Ba4Cd2BiAs3 (Cm)

This crystal was modelled from Sr2CdSb2 (Cmc21; itself a constructed crystal) by replacing Sb by Bi, then replacing Sr by Ba, then replacing 75% of the Bi by As in an ordered pattern.

The geometry is from r2SCAN (our DFT code, 500 eV cutoff) under symmetry constraints. Values from the hybrid HSE06 (our DFT code) and PBEsol (our DFT code) follow a separate relaxation.

Computing times, on virtual CPUs of a shared AMD EPYC server
Method | k-points | One run
r2SCAN (our DFT code) | 5×3×5 | 2.2 min on 1 CPU
PBEsol (our DFT code) | 5×3×5 | 67 s on 1 CPU
r2SCAN+SOC (our DFT code) | 5×3×5 | 3.6 min on 2 CPUs
PBE0 (our DFT code) | 4×2×4 | 2.6 min on 2 CPUs
HSE06 (our DFT code) | 4×2×4 | 2.1 min on 2 CPUs
One run is the wall time to compute the 10-atom cell from scratch, at fixed geometry with those k-points, plus any analysis of its bands, orbitals and charges, which differs between methods. Semilocal runs correct the energies, forces and stresses of PBE0 (our DFT code) and HSE06 (our DFT code) for a coarse k-mesh, and a single run's time leaves them out.

Spin-orbit coupling is left out of the properties listed below, though the crystal holds Bi. The HSE06 k-mesh is coarse, which can put its gap about 0.05 eV off.

The crystal is monoclinic, Cm (No. 8), with a = 17.640 Å, b = 4.704 Å, c = 8.361 Å, β = 90.9°. Its sites are Ba 2a (0.9661, 0, 0.490), 2a (0.0427, 0, 0.010), 2a (0.7858, 0, 0.854), 2a (0.2097, 0, 0.355); Cd 2a (0.5951, 0, 0.645), 2a (0.4062, 0, 0.159); As 2a (0.8295, 0, 0.234), 2a (0.1677, 0, 0.730), 2a (0.5636, 0, 0.302); Bi 2a (0.4334, 0, 0.796).

Band gap (eV): r2SCAN gives 0.37, HSE06 gives 0.58, PBEsol gives 0.07
Formation energy (eV/atom): r2SCAN gives −1.104, HSE06 gives −1.055, PBEsol gives −0.917
Volume per atom (Å³): r2SCAN gives 34.69, HSE06 gives 34.60, PBEsol gives 33.13
Bulk modulus (GPa): PBEsol gives 37

In r2SCAN the gap is direct; the valence edge is mainly Bi p and As p. PBE0 typically makes a semiconductor's gap 0.5 eV too wide. The hybrid PBE0 in our DFT code disagrees on the band gap, giving 1.14 eV. OFR2 in the program VASP has no result, as it failed a test of convergence.

At 0 K, r2SCAN finds no imaginary vibration at the zone centre. Its r2SCAN energy of mixing from Ba2CdBi2 and Ba2CdAs2 in the Cmc21 structure is +9 meV/atom.